Relaxed surfaces of MgHf5N6 (C2/m)

Miller indices refer to the conventional cell with roughly a = 5.5 Å, b = 9.6 Å, c = 5.5 Å, beta = 109.5°. A slab's termination, or an adsorbate's site, needn't be the most stable one. Unless it was free, the lattice is the bulk crystal's, which may come from another functional.

A (131) slab (25 Hf, 5 Mg and 30 N atoms), relaxed in r2SCAN:
60
Lattice="7.1123 0 0 2.8529 8.5377 0 0 0 24.0459" pbc="T T F"
N 5.719 2.85 7.442
N 7.112 0.003 7.474
N 2.844 1.414 7.494
N 1.434 4.257 7.51
N 4.314 5.684 7.517
Mg 2.147 6.401 7.512
N 7.106 7.105 7.508
Hf 5.011 0.701 7.643
Hf 0.715 2.125 7.637
Hf 3.574 3.549 7.637
Hf 6.432 4.974 7.606
Hf 4.967 7.83 7.645
N 0.742 2.12 9.742
N 3.552 3.512 9.742
N 6.41 4.983 9.748
N 4.951 0.717 9.774
Mg 2.847 1.413 9.793
Hf 5.678 2.84 9.773
Hf 1.465 4.293 9.797
Hf 4.246 5.708 9.808
N 2.144 6.405 9.773
Hf 7.148 7.116 9.786
N 5.028 7.854 9.756
Hf 2.868 8.492 9.778
Hf 4.983 0.709 12.023
N 2.865 1.422 11.976
N 5.721 2.883 12.023
Hf 3.591 3.56 11.96
N 8.505 4.286 12.024
Mg 6.409 4.978 12.023
N 4.314 5.67 12.022
N 7.098 7.072 12.023
Hf 4.971 7.817 11.986
Hf 0.735 2.138 12.06
Hf 9.228 6.396 12.085
N 9.954 8.534 12.07
Hf 1.461 4.247 14.238
Hf 4.241 5.663 14.248
Mg 0.006 0.005 14.253
N 5.015 0.701 14.272
Hf 2.838 1.463 14.268
N 7.79 2.101 14.29
Hf 5.67 2.839 14.26
N 3.562 3.551 14.273
N 6.408 4.973 14.298
N 2.154 6.443 14.304
Hf 7.14 7.116 14.272
N 4.964 7.836 14.304
Hf 4.955 0.717 16.403
Hf 0.74 2.126 16.4
Hf 6.387 4.981 16.44
Hf 9.245 6.407 16.409
Hf 4.991 7.83 16.409
N 5.713 2.851 16.538
Mg 3.559 3.555 16.534
N 8.504 4.272 16.529
N 4.272 5.699 16.536
N 0.01 0.004 16.552
N 2.853 1.415 16.572
N 7.099 7.105 16.604

A (10-1) slab (25 Hf, 5 Mg and 30 N atoms), relaxed in r2SCAN:
60
Lattice="6.3541 0 0 0 9.5485 0 0 0 24.0835" pbc="T T F"
N 3.178 0 7.41
N 6.353 0 7.538
N 0.029 3.18 7.536
Mg 4.77 4.774 7.541
N 0.029 6.369 7.536
N 3.146 3.182 7.551
Hf 1.586 4.774 7.613
N 3.146 6.366 7.551
Hf 1.599 1.559 7.668
Hf 4.754 1.561 7.661
Hf 1.599 7.989 7.668
Hf 4.754 7.987 7.661
N 1.581 4.774 9.74
N 4.775 4.774 9.743
Mg 0.004 0 9.815
Hf 3.199 0 9.771
N 1.571 1.586 9.775
N 4.797 1.574 9.782
Hf 3.211 3.231 9.84
Hf 6.317 3.199 9.825
Hf 3.211 6.318 9.84
Hf 6.317 6.35 9.825
N 1.571 7.963 9.775
N 4.797 7.974 9.782
N 0.015 0 11.977
Hf 4.764 1.55 12.042
Hf 1.587 1.567 12.042
N 0.035 3.211 12.049
N 3.138 3.211 12.034
Mg 1.587 4.774 12.042
Hf 4.764 4.774 12.042
N 0.035 6.338 12.049
N 3.138 6.338 12.034
Hf 1.587 7.982 12.042
Hf 4.764 7.999 12.042
N 3.158 0 12.107
Hf 6.316 3.231 14.244
Hf 6.316 6.318 14.244
Mg 3.17 0 14.268
Hf 6.329 0 14.312
N 1.603 1.586 14.308
N 4.73 1.574 14.302
Hf 3.21 3.199 14.258
N 1.593 4.774 14.343
N 4.752 4.774 14.341
Hf 3.21 6.35 14.258
N 1.603 7.963 14.308
N 4.73 7.974 14.302
Hf 1.574 1.559 16.415
Hf 4.773 1.561 16.423
Hf 1.574 7.989 16.415
Hf 4.773 7.987 16.423
N 3.174 0 16.545
N 0.027 3.182 16.532
N 3.144 3.18 16.548
Hf 1.588 4.774 16.471
Mg 4.757 4.774 16.543
N 0.027 6.366 16.532
N 3.144 6.369 16.548
N 6.35 0 16.673
